Relaxed structures: amorphous SiO2/HfO2 with an oxide layer of 75% Mo and 25% Ga

Each slab has the added oxide between SiO2 below and HfO2 above. Learned potentials melted, quenched and relaxed it. DFT then relaxed only its middle, for up to 12 steps.

A slab (Ga2Hf24Mo6O117Si24), relaxed in r2SCAN:
173
Lattice="10.5 0 0 0 10.5 0 0 0 30" pbc="T T F"
O 0.84 8.941 5.11
O 9.098 7.178 5.352
O 5.346 7.885 5.429
O 3.725 9.862 5.373
O 8.989 4.465 5.614
O 6.382 10.398 5.564
O 1.665 0.791 5.677
O 8.192 1.866 5.77
O 2.261 3.598 5.841
O 4.191 5.452 5.805
O 6.791 5.821 5.83
Si 2.143 9.735 5.814
Si 9.937 8.491 5.889
Si 5.168 9.394 5.997
O 8.937 9.77 5.979
Si 8.383 5.905 6.099
Si 5.375 6.476 6.228
Si 7.77 0.373 6.278
Si 1.586 2.216 6.439
Si 9.028 3.075 6.466
O 0.037 2.566 6.645
Si 2.922 4.879 6.633
O 1.899 6.135 6.872
O 2.336 8.826 7.175
O 10.449 7.977 7.343
O 5.347 9.317 7.625
O 8.534 5.994 7.724
Si 1.474 7.513 7.652
O 2.355 1.893 7.825
O 5.153 6.781 7.825
O 7.542 0.557 7.873
O 8.458 3.424 7.964
O 3.437 4.273 8.064
Si 5.214 8.133 8.74
Si 8.52 4.809 8.835
Si 2.932 2.97 8.879
O 1.581 7.177 9.225
Si 7.574 0.666 9.465
O 3.917 8.526 9.59
O 4.029 2.229 9.799
O 1.741 3.485 9.84
O 9.82 4.896 9.794
O 6.43 7.876 9.821
O 9.021 0.141 9.924
O 7.297 5.011 9.894
O 7.228 2.105 10.137
O 6.434 10.289 10.223
O 0.594 9.253 10.389
Si 1.21 7.786 10.678
Si 10.28 0.036 10.925
O 0.492 1.479 10.919
Si 6.44 8.91 11.096
Si 3.669 9.005 11.123
O 3.246 0.057 11.163
Si 3.801 1.57 11.282
Si 1.299 2.835 11.255
Si 10.135 5.242 11.343
Si 7.189 5.045 11.503
O 0.294 6.7 11.454
O 2.49 8.038 11.64
Si 6.715 2.083 11.698
O 5.052 8.802 11.918
O 5.21 1.622 12.017
O 2.648 2.423 12.049
O 0.441 3.999 11.991
O 6.808 3.623 12.135
O 6.16 6.131 12.088
O 8.704 5.34 12.194
O 7.622 8.957 12.185
O 7.69 1.131 12.547
O 9.864 10.215 12.451
Si 8.332 10.205 12.969
O 4.069 4.862 13.858
Mo 5.455 5.822 13.881
Ga 8.619 5.379 14.413
O 6.881 4.928 14.629
O 8.455 7.22 14.554
O 8.362 10.139 14.575
O 5.16 0.053 14.672
O 5.084 7.258 14.682
O 10.082 4.918 15.221
O 7.803 2.268 15.459
O 10.457 1.665 15.759
Mo 8.822 0.998 15.868
O 2.976 1.569 15.868
Mo 4.07 0.128 15.965
O 2.869 9.284 16.045
Mo 8.616 7.978 16.196
O 10.034 9.068 16.284
O 7.156 8.708 16.611
O 1.349 6.961 16.838
Hf 0.312 5.308 17.046
Hf 1.535 1.9 17.233
O 1.496 3.808 17.31
O 9.046 6.729 17.45
Hf 1.44 8.793 17.424
O 8.464 0.58 17.543
O 4.844 0.208 17.551
O 4.06 3.596 17.771
O 0.634 0.163 17.855
O 9.411 3.956 17.94
O 2.552 1.497 18.958
O 2.778 8.95 19.043
O 7.793 2.417 19.149
O 5.833 5.001 19.162
O 0.513 5.791 19.193
O 0.234 8.672 19.225
O 8.262 8.812 19.246
Hf 9.52 10.453 19.272
O 10.417 2.008 19.386
Mo 4.377 3.952 19.373
O 3.413 5.701 19.506
O 5.249 8.833 19.519
Hf 4.12 0.163 19.575
O 5.045 2.058 19.589
Mo 9.138 3.473 19.61
O 8.495 5.3 19.725
Hf 9.378 7.113 19.712
Ga 4.108 7.392 19.973
O 2.71 3.622 20.559
O 7.912 0.31 20.665
Hf 1.5 1.919 20.731
Hf 1.668 5.485 20.76
Hf 1.532 8.96 20.849
Hf 6.841 8.974 20.773
Hf 6.652 1.952 20.858
Hf 6.852 5.398 20.939
O 0.143 0.103 21.117
O 2.708 0.172 21.083
O 7.897 7.227 21.132
O 0.166 3.732 21.152
O 2.661 7.321 21.173
O 5.442 0.181 21.265
O 7.976 3.565 21.259
O 5.409 3.782 21.321
O 5.425 7.01 21.266
O 0.146 7.198 21.323
O 1.301 1.927 22.942
O 6.55 1.938 22.933
O 1.303 5.433 22.94
O 6.553 5.424 22.933
O 1.299 8.929 22.941
O 6.547 8.926 22.933
O 4.023 1.931 23.128
O 9.275 1.931 23.128
O 4.026 5.43 23.126
O 9.278 5.432 23.133
O 4.022 8.931 23.129
O 9.273 8.931 23.127
Hf 5.139 0.181 23.416
Hf 10.392 0.181 23.424
Hf 5.146 3.681 23.419
Hf 10.395 3.681 23.424
Hf 5.142 7.181 23.415
Hf 10.394 7.182 23.425
Hf 2.561 1.929 24.524
Hf 7.808 1.93 24.517
Hf 2.563 5.429 24.522
Hf 7.807 5.428 24.519
Hf 2.557 8.929 24.524
Hf 7.806 8.929 24.516
O 1.266 0.179 24.895
O 3.709 0.18 24.948
O 6.516 0.182 24.881
O 8.956 0.18 24.945
O 1.272 3.682 24.894
O 3.713 3.68 24.946
O 6.519 3.682 24.894
O 8.96 3.679 24.947
O 1.269 7.182 24.897
O 3.711 7.179 24.945
O 6.517 7.178 24.885
O 8.958 7.182 24.949

A slab (Ga2Hf24Mo6O117Si24), relaxed in r2SCAN:
173
Lattice="10.5 0 0 0 10.5 0 0 0 30" pbc="T T F"
O 9.739 0.756 5.03
O 1.187 9.284 5.16
O 8.251 6.157 5.441
O 9.006 8.667 5.358
O 8.738 3.546 5.457
Si 10.173 9.781 5.616
O 2.245 6.961 5.817
O 3.973 8.956 5.759
O 6.047 0.08 5.875
Si 9.345 2.083 5.941
O 5.645 2.652 5.966
O 3.972 4.904 5.966
O 6.487 8.022 6.028
Si 2.411 8.58 6.032
Si 8.047 7.609 6.155
Si 8.325 4.835 6.378
Si 5.438 9.182 6.434
O 3.032 2.526 6.484
O 0.265 2.458 6.607
Si 4.377 3.445 6.598
Si 6.451 1.424 6.679
Si 2.793 5.747 6.745
O 8.058 1.578 6.801
Si 1.647 2.975 7.239
O 1.712 4.614 7.217
O 6.914 4.845 7.225
O 10.213 9.863 7.237
O 9.506 5.06 7.491
O 2.159 9.079 7.567
O 8.411 7.379 7.764
O 3.34 6.514 8.057
O 5.422 9.258 8.077
O 5.941 1.275 8.211
O 4.755 3.789 8.158
O 0.404 7.352 8.161
Si 0.667 8.96 8.181
Si 9.608 6.411 8.389
Si 6.05 4.673 8.606
O 1.731 2.239 8.668
Si 5.663 10.466 9.161
O 5.481 6.05 9.305
Si 3.945 6.553 9.549
O 0.52 9.461 9.642
O 7.04 4.085 9.782
O 9.557 5.99 9.936
O 4.313 0.308 10.057
Si 1.45 2.463 10.221
O 6.934 10.14 10.151
O 0.48 3.736 10.34
O 3.698 7.993 10.315
O 3.167 5.501 10.531
O 8.162 1.867 10.684
O 5.526 2.371 10.793
O 2.942 2.642 10.794
O 0.805 1.196 10.95
Si 4.154 1.618 11.036
Si 6.999 2.966 10.964
Si 10.231 4.99 11.013
Si 0.48 10.136 11.071
Si 7.972 0.327 11.24
O 9.401 10.061 11.486
Si 3.119 8.479 11.786
O 1.719 9.357 11.825
O 0.857 5.76 11.873
O 9.076 4.477 12.004
Si 2.469 5.699 11.979
O 3.974 1.279 12.611
O 6.941 3.354 12.591
O 2.879 7.112 12.628
O 4.262 9.247 12.638
O 7.285 0.504 12.685
O 7.761 6.761 12.66
O 2.938 4.505 12.972
Mo 7.795 5.183 13.231
O 1.18 2.377 13.472
Si 4.156 0.03 13.628
O 5.908 5.3 13.909
Hf 6.853 1.706 14.178
Mo 2.203 3.434 14.317
O 8.861 2.378 14.371
O 5.385 0.392 14.575
O 2.814 10.259 14.558
O 8.636 5.163 14.721
O 3.297 2.433 15.128
O 0.826 4.152 15.431
O 6.205 3.293 15.473
O 3.592 5.014 15.506
Mo 5.293 5.091 15.597
Mo 9.922 2.928 15.685
O 0.677 8.714 15.721
O 5.647 6.769 16.147
Mo 2.166 9.403 16.06
O 7.383 1.111 16.183
O 0.233 1.548 16.19
O 7.963 8.849 16.397
O 3.284 8.111 16.539
O 8.853 3.396 17.055
Hf 6.929 2.953 17.449
Mo 7.602 10.172 17.352
O 5.626 4.556 17.474
O 2.054 10.39 17.549
O 5.74 9.641 17.723
Hf 4.968 7.757 17.777
O 9.177 0.144 18.047
O 6.57 1.42 18.673
O 6.526 7.031 18.934
O 3.998 6.489 19.056
O 7.181 3.896 19.299
O 3.91 8.971 19.327
O 0.655 4.015 19.364
O 0.305 8.981 19.489
O 7.496 9.509 19.511
O 3.826 4.008 19.552
Hf 5.585 5.189 19.6
Hf 2.05 10.152 19.594
Hf 5.476 10.447 19.739
O 3.656 0.988 19.828
Ga 2.172 4.825 19.884
Ga 9.322 10.245 19.905
O 0.965 1.053 20.317
O 8.969 1.459 20.515
O 1.965 6.477 20.724
O 9.005 6.703 20.654
Hf 0.165 2.804 20.838
Hf 7.321 7.781 20.766
Hf 7.396 2.64 20.886
Hf 3.831 7.63 20.898
Hf 4.017 2.581 20.99
Hf 0.185 7.626 20.962
O 5.767 1.377 21.161
O 5.59 6.527 21.186
O 5.547 9.09 21.321
O 2.139 3.583 21.448
O 5.612 3.891 21.366
O 2.208 9.02 21.36
O 9.129 9.123 21.443
O 9.004 3.814 21.466
O 0.324 2.645 23.042
O 3.849 2.646 23.044
O 7.337 2.643 23.048
O 0.339 7.896 23.04
O 3.859 7.898 23.038
O 7.349 7.895 23.043
O 0.341 5.171 23.24
O 3.847 5.173 23.241
O 7.343 5.174 23.246
O 0.34 10.424 23.233
O 3.844 10.425 23.231
O 7.343 10.425 23.24
Hf 2.091 4.065 23.525
Hf 5.594 4.06 23.534
Hf 9.088 4.059 23.531
Hf 2.093 9.315 23.517
Hf 5.595 9.31 23.521
Hf 9.09 9.31 23.524
Hf 0.336 1.397 24.625
Hf 3.841 1.396 24.626
Hf 7.339 1.397 24.633
Hf 0.345 6.649 24.626
Hf 3.849 6.651 24.625
Hf 7.347 6.651 24.632
O 2.09 0.256 25.043
O 5.586 0.25 25.049
O 2.083 2.695 24.992
O 5.588 2.693 25.01
O 9.082 2.694 25.009
O 2.095 5.509 25.049
O 2.1 7.949 24.989
O 5.599 7.947 25.001
O 9.095 7.946 25.003
O 9.091 0.251 25.051
O 5.594 5.505 25.057
O 9.098 5.503 25.055

A slab (Ga2Hf24Mo6O117Si24), relaxed in r2SCAN:
173
Lattice="10.5 0 0 0 10.5 0 0 0 30" pbc="T T F"
O 8.508 2.124 5.209
O 8 7.351 5.22
O 0.157 7.94 5.176
O 2.84 7.321 5.259
O 0.565 1.267 5.363
O 5.884 2.443 5.448
O 5.411 6.386 5.424
O 2.162 9.77 5.373
O 3.276 1.653 5.58
O 7.429 4.682 5.577
O 9.048 9.944 5.574
Si 9.534 1 5.842
Si 1.643 8.293 5.756
Si 9.2 8.319 5.826
Si 7.337 3.072 5.882
Si 6.974 6.236 5.895
Si 1.981 0.748 5.989
Si 3.934 6.487 6.118
O 3.195 5.057 6.343
Si 4.66 1.943 6.398
O 4.979 0.571 7.214
O 9.583 1.3 7.445
O 9.196 7.953 7.428
O 1.437 8.235 7.353
O 7.467 2.858 7.49
O 4.41 3.12 7.487
O 7.012 6.582 7.497
O 1.915 0.639 7.634
Si 3.121 4.091 7.631
O 4.149 7.168 7.56
O 1.792 3.168 7.763
O 7.395 0.229 8.06
Si 8.22 1.629 8.248
Si 5.835 0.018 8.467
Si 8.152 7.243 8.457
Si 1.863 1.843 8.726
Si 1.621 9.039 8.696
O 5.383 9.008 8.767
O 3.121 4.995 8.933
Si 4.335 7.824 9.008
O 8.754 6.055 9.367
O 2.977 8.702 9.406
O 7.677 8.394 9.484
O 3.202 1.847 9.639
O 0.411 9.42 9.6
O 8.489 2.14 9.715
O 5.745 0.919 9.788
O 0.66 1.747 9.764
O 4.56 6.684 10.14
Si 3.558 5.375 10.451
O 4.135 3.959 11.038
Si 8.655 5.797 10.999
Si 7.679 8.599 11.113
Si 3.559 2.425 11.168
Si 8.366 2.723 11.227
O 8.029 4.311 11.237
O 2.256 5.909 11.179
Si 0.163 9.353 11.289
Si 6.035 0.771 11.396
Si 0.699 1.767 11.422
O 10.169 5.808 11.511
O 9.078 9.332 11.482
O 6.509 9.679 11.542
O 7.758 7.038 11.612
O 0.957 8.075 11.766
O 0.765 0.216 11.871
O 4.593 1.398 11.904
O 7.195 1.806 11.866
O 2.086 2.474 11.88
O 9.835 2.477 11.885
Si 1.039 6.469 12.102
O 1.206 6.166 13.618
O 3.958 5.389 13.681
O 6.504 6.992 14.25
O 6.535 0.209 14.354
O 9.985 3.457 14.735
O 9.097 6.262 14.852
Mo 4.038 4.684 15.219
Hf 0.331 5.317 15.226
O 2.609 8.544 15.187
O 8.642 8.903 15.177
O 5.764 4.105 15.27
O 2.143 4.157 15.318
Mo 7.638 7.197 15.475
O 9.006 1.001 15.678
Mo 7.379 10.19 15.735
O 3.993 2.724 16.069
Mo 9.532 2.604 16.26
O 6.536 8.755 16.401
O 7.905 3.285 16.547
O 3.917 5.811 16.604
O 0.788 6.806 16.649
Ga 2.246 2.9 16.741
Mo 1.813 8.365 16.665
O 0.775 1.826 16.794
O 7.216 6.153 16.835
Hf 5.909 2.804 16.872
O 0.033 4.366 17.015
O 0.72 9.71 17.032
O 6.859 0.908 17.082
O 3.491 10.47 17.326
O 2.85 8.076 18.086
O 9.317 2.046 18.341
O 2.612 3.794 18.288
O 5.7 4.245 18.318
O 5.025 1.875 18.543
Hf 0.176 0.532 18.609
O 9.012 7.04 18.633
Hf 0.031 5.608 18.654
O 8.889 9.961 18.663
O 8.835 4.539 18.802
Hf 3.831 5.603 18.767
O 5.487 6.871 18.763
Mo 3.895 0.377 18.923
O 5.61 9.94 18.95
O 2.134 1.246 18.983
Hf 7.245 5.731 18.951
O 1.939 6.144 19.102
Ga 7.296 0.207 19.2
O 0.537 9.325 19.817
Hf 2.109 2.967 20.134
Hf 9.039 3.054 20.122
O 0.404 4.102 20.077
Hf 9.119 8.38 20.125
O 3.549 9.485 20.132
Hf 5.513 3.085 20.212
Hf 2.003 7.928 20.153
Hf 5.557 8.277 20.202
O 7.276 1.658 20.374
O 3.855 4.255 20.355
O 0.155 1.593 20.547
O 7.146 4.209 20.472
O 0.182 6.93 20.637
O 7.271 6.911 20.611
O 3.826 6.953 20.618
O 7.341 9.345 20.551
O 3.869 1.652 20.673
O 2.029 2.784 22.271
O 5.526 2.791 22.269
O 9.028 2.785 22.266
O 2.03 8.032 22.27
O 5.527 8.04 22.267
O 9.024 8.036 22.267
O 2.027 0.255 22.463
O 5.527 0.263 22.461
O 9.028 0.258 22.463
O 2.027 5.505 22.464
O 5.527 5.513 22.468
O 9.027 5.508 22.458
Hf 7.278 1.376 22.75
Hf 0.278 6.621 22.75
Hf 0.278 1.372 22.753
Hf 3.776 1.375 22.752
Hf 3.776 6.624 22.754
Hf 7.278 6.626 22.75
Hf 9.027 4.038 23.85
Hf 2.026 4.035 23.856
Hf 5.526 4.039 23.855
Hf 2.027 9.286 23.855
Hf 5.527 9.289 23.851
Hf 9.026 9.287 23.852
O 0.277 2.742 24.224
O 3.778 2.743 24.227
O 7.277 2.744 24.224
O 0.275 7.991 24.221
O 3.778 7.993 24.228
O 7.277 7.994 24.226
O 0.274 5.184 24.279
O 3.775 5.185 24.282
O 7.28 5.186 24.277
O 0.277 10.433 24.282
O 3.776 10.435 24.279
O 7.276 10.436 24.276

A slab (Ga2Hf24Mo6O117Si24), relaxed in r2SCAN:
173
Lattice="10.5 0 0 0 10.5 0 0 0 31" pbc="T T F"
O 2.934 7.616 5.379
O 2.021 5.082 5.533
O 2.283 10.496 5.747
O 10.009 3.853 5.898
O 4.697 5.555 5.937
Si 3.159 6.142 6.063
O 1.854 2.555 6.153
O 7.084 4.106 6.154
Si 1.091 3.98 6.331
Si 2.674 8.983 6.261
O 6.705 0.15 6.512
Si 2.622 1.268 6.731
O 4.266 1.364 6.719
Si 8.585 3.684 6.744
O 9.384 10.019 6.708
Si 6.032 5.204 6.827
O 4.204 9.258 6.838
Si 5.177 0.056 7.118
O 8.49 2.088 7.088
O 6.965 6.523 7.081
O 1.292 8.655 7.093
Si 8.154 0.487 7.239
O 9.471 7.399 7.311
Si 10.236 8.835 7.504
O 2.877 6.383 7.65
O 1.141 4.42 7.897
O 8.774 4.814 7.925
Si 8.352 6.4 7.943
O 2.164 1.002 8.291
O 5.543 4.683 8.301
Si 2.068 5.465 8.714
O 5.476 10.496 8.681
O 8.065 0.122 8.817
O 5.813 2.347 8.891
O 10.206 9.215 9.084
Si 6.18 3.767 9.522
O 7.986 6.809 9.452
O 1.071 6.405 9.629
Si 5.414 1.099 9.821
O 3.012 4.776 9.828
Si 2.476 0.792 9.85
Si 9.02 10.005 9.922
O 7.663 3.514 10.185
O 3.901 1.314 10.341
O 2.314 9.751 10.349
O 1.351 1.686 10.58
O 9.355 0.897 10.848
O 5.281 4.091 10.814
Si 8.215 7.381 10.94
O 8.247 9.005 10.889
O 6.402 0.891 11.049
Si 4.016 5.035 11.072
O 4.536 6.594 11.119
Si 0.681 6.54 11.203
Ga 7.715 2.083 11.334
O 9.652 6.94 11.46
Si 0.28 1.24 11.678
O 0.784 5.069 11.895
O 7.053 6.873 11.92
O 1.571 7.744 11.88
Si 1.912 9.323 11.872
Si 5.51 7.141 12.313
O 0.639 10.284 12.288
O 3.44 4.682 12.542
O 0.099 2.509 12.618
O 5.354 8.719 12.59
O 8.82 4.338 12.708
Si 10.449 4.122 12.915
O 3.062 9.824 12.895
O 7.856 1.901 13.185
O 6.131 3.991 13.353
Si 4.495 9.627 13.597
O 5.052 6.417 13.676
O 5.41 0.458 13.903
Si 3.758 5.461 13.951
O 7.863 9.702 13.982
Mo 7.632 3.805 14.063
O 0.192 4.406 14.443
O 2.489 6.307 14.423
Mo 7.163 0.586 14.603
O 4.154 8.967 15.078
O 4.137 4.455 15.176
O 7.705 4.943 15.419
O 7.488 2.486 15.482
Ga 1.236 5.499 15.457
O 9.384 0.558 15.603
O 1.558 9.949 15.785
O 6.667 0.151 16.262
O 0.425 6.737 16.492
O 3.641 0.814 16.61
O 1.958 4.159 16.558
Mo 0.141 0.084 16.689
Mo 3.439 9.601 16.682
O 5.315 2.865 17.054
Mo 4.123 4.59 17.054
Hf 7.348 3.807 17.21
O 5.78 5.244 17.178
O 9.323 3.807 17.448
O 0.72 1.525 17.562
O 3.468 6.105 17.692
Hf 5.579 1.112 17.84
O 10.075 9.255 17.752
O 4.765 9.436 17.871
Hf 0.683 3.641 17.985
O 2.305 8.871 17.996
Hf 0.515 7.414 18.265
O 7.241 2.048 18.582
O 3.488 3.792 18.669
O 1.144 5.471 18.809
O 7.404 4.991 19.044
O 4.359 1.137 19.347
O 9.592 6.764 19.767
O 1.329 3.201 19.903
Hf 2.966 5.572 19.856
O 9.73 0.779 19.98
O 1.716 7.574 19.965
Hf 3.196 9.148 20.098
O 4.225 7.133 20.191
O 9.227 3.87 20.32
Hf 8.323 1.969 20.353
Hf 3.189 2.318 20.396
Mo 8.187 5.705 20.431
O 2.08 0.25 20.469
O 7.109 7.143 20.628
O 4.127 4.174 20.99
O 5.005 9.578 21.103
Hf 0.324 0.418 21.635
O 7.154 0.969 21.585
Hf 0.345 3.833 21.619
O 10.305 9.028 21.576
O 1.862 5.48 21.672
Hf 0.575 7.288 21.665
Hf 5.437 7.675 21.7
O 1.701 2.215 22.004
O 7.219 4.892 21.952
O 2.666 8.547 22.01
O 4.277 1.936 22.11
O 9.669 5.679 22.067
O 9.591 2.18 22.187
Hf 5.342 4.069 22.715
Hf 5.536 0.478 22.773
O 4.591 6.133 22.883
O 7.004 7.415 23.197
O 1.455 0.125 23.486
O 6.388 2.56 23.486
O 4.982 8.817 23.488
O 9.466 0.1 23.61
O 1.091 3.981 23.612
O 1.309 7.241 23.626
Hf 2.667 1.989 23.748
Hf 8.273 1.846 23.9
O 3.715 3.807 23.901
Hf 2.609 5.602 23.926
Hf 8.306 5.669 23.866
O 9.352 7.459 23.864
Hf 2.898 9.025 23.935
O 8.961 3.765 24.105
O 3.894 0.449 24.173
O 6.965 0.262 24.269
Hf 7.968 8.968 24.271
O 6.396 5.181 24.646
Hf 5.523 7.045 24.725
O 3.528 7.192 24.986
Hf 0.274 0.198 25.199
Hf 0.098 3.813 25.306
Hf 0.212 7.351 25.325
O 1.486 2.03 25.411
O 9.482 1.848 25.593
O 1.478 5.456 25.634
O 9.502 5.639 25.646
O 1.567 9.077 25.565
O 6.798 8.172 25.676
O 9.54 9.109 25.75

A slab (Ga2Hf24Mo6O117Si24), relaxed in r2SCAN:
173
Lattice="10.5 0 0 0 10.5 0 0 0 31" pbc="T T F"
O 0.076 7.246 5.419
O 2.615 6.814 5.595
O 7.717 6.801 5.948
O 3.907 4.44 6
O 5.443 2.107 6.086
O 6.523 4.466 6.137
O 1.752 9.341 6.061
O 3.986 0.092 6.245
O 5.176 6.732 6.237
Si 1.427 7.761 6.171
Si 9.23 7.217 6.348
Si 3.738 6.014 6.428
O 6.92 10.473 6.431
O 9.103 8.836 6.534
Si 5.208 3.607 6.563
Si 6.545 5.991 6.704
Si 5.449 0.635 6.765
Si 2.524 10.424 6.993
O 1.488 1.186 7.219
Si 8.323 10.082 7.202
O 9.348 0.839 7.404
O 10.342 3.313 7.433
O 9.539 5.99 7.392
O 1.266 7.563 7.787
Si 0.108 1.765 7.913
O 3.376 6.123 8.012
O 5.057 3.62 8.179
Si 10.142 4.735 8.213
O 5.37 0.556 8.384
O 6.45 5.825 8.355
O 2.964 9.984 8.511
O 7.96 9.428 8.628
O 1.083 5.178 8.823
Si 2.001 6.512 8.784
Si 5.653 4.68 9.242
Si 4.172 0.146 9.39
O 0.125 2.037 9.52
O 9.132 4.758 9.457
O 6.639 3.466 10.091
O 3.513 1.385 10.215
O 2.585 7.16 10.158
Si 7.959 9.735 10.203
O 7.303 0.707 10.319
O 4.811 5.352 10.416
O 4.257 9.367 10.415
O 9.482 9.643 10.754
Si 9.481 5.519 10.865
O 10.232 7.015 10.934
Si 2.937 8.544 10.946
Si 7.279 2.227 10.97
Si 10.405 2.706 11.027
O 7.21 8.493 10.95
O 1.456 9.187 11.048
O 2.978 3.756 11.195
O 7.956 5.859 11.349
O 8.855 2.4 11.4
Si 10.497 8.59 11.444
Si 2.819 2.17 11.486
O 10.456 4.332 11.461
O 1.209 1.999 11.745
Si 4.067 4.803 11.777
Si 7.272 7.209 11.941
O 6.416 1.916 12.308
O 5.734 6.985 12.395
O 3.407 8.522 12.544
O 3.431 5.975 12.671
O 3.738 1.771 12.772
O 5.074 4.014 12.764
O 10.35 8.698 13.062
Si 5.178 2.454 13.195
O 8.108 7.46 13.271
Mo 4.392 7.434 13.611
Si 9.148 8.361 14.099
O 5.416 8.508 14.558
O 8.259 5.066 14.697
O 5.138 5.749 14.736
O 5.475 2.203 14.754
O 8.284 9.467 14.815
O 0.884 2.115 14.885
O 0.548 4.955 14.899
O 3.091 7.136 15.083
O 2.943 3.991 15.315
O 9.775 7.338 15.255
Mo 9.517 5.556 15.671
Mo 3.734 5.544 15.762
Mo 1.158 3.342 15.974
Hf 6.804 9.274 16.243
Hf 5.959 1.857 16.63
O 9.905 3.741 16.635
O 7.61 0.651 16.812
O 0.03 0.339 16.869
O 5.219 10.414 16.933
O 1.911 5.62 17.199
O 4.539 5.438 17.312
O 5.9 7.946 17.342
O 1.829 2.627 17.449
O 6.88 3.529 17.352
O 8.752 5.868 17.442
O 8.457 8.896 17.591
O 4.612 2.509 17.93
Mo 9.252 0.211 17.957
O 2.92 8.121 17.986
Hf 8.715 3.844 18.423
Mo 1.84 6.851 18.514
O 8.915 1.895 18.6
Ga 8.811 7.391 18.589
Hf 4.802 9.111 18.575
O 0.182 7.454 18.712
Hf 5.436 4.315 18.771
Hf 2.967 2.103 19.201
O 3.567 0.192 19.291
O 10.255 4.412 19.502
O 10.037 10.173 19.487
O 6.485 9.596 19.557
O 3.71 3.933 19.776
O 7.253 4.312 19.784
O 5.322 6.086 19.764
O 2.43 6.359 20.09
O 8.082 7.221 20.254
O 1.296 1.991 20.358
O 4.02 8.492 20.503
O 4.007 1.872 21.09
Hf 0.169 3.687 21.285
Hf 4.268 6.69 21.3
Hf 7.17 8.991 21.291
Hf 0.054 0.469 21.385
Hf 7.261 5.645 21.368
Hf 3.758 10.411 21.385
O 9.562 2.114 21.575
Ga 3.774 3.563 21.691
O 5.321 4.683 21.943
O 8.985 4.786 21.942
O 6.066 7.338 21.867
O 8.956 9.754 21.907
O 1.879 10.055 21.929
O 2.072 4.248 21.978
O 5.59 9.978 22.038
O 0.265 0.731 23.612
O 3.755 0.731 23.612
O 7.261 0.726 23.61
O 0.268 5.978 23.593
O 3.751 5.979 23.594
O 7.261 5.973 23.591
O 0.263 3.449 23.805
O 3.763 3.45 23.805
O 7.262 3.444 23.796
O 0.266 8.703 23.795
O 3.761 8.703 23.795
O 7.263 8.699 23.788
Hf 2.012 4.566 24.084
Hf 5.513 4.561 24.079
Hf 9.013 4.56 24.079
Hf 2.013 9.822 24.093
Hf 5.513 9.817 24.087
Hf 9.014 9.816 24.088
Hf 0.263 1.979 25.199
Hf 3.763 1.98 25.199
Hf 7.263 1.977 25.195
Hf 0.265 7.226 25.18
Hf 3.761 7.228 25.18
Hf 7.263 7.225 25.175
O 5.511 5.932 25.545
O 9.014 5.929 25.547
O 2.012 0.684 25.575
O 5.513 0.681 25.565
O 9.012 0.679 25.567
O 2.013 3.129 25.618
O 5.516 3.126 25.617
O 9.009 3.124 25.617
O 2.011 5.934 25.558
O 2.013 8.376 25.611
O 5.515 8.372 25.607
O 9.011 8.37 25.605
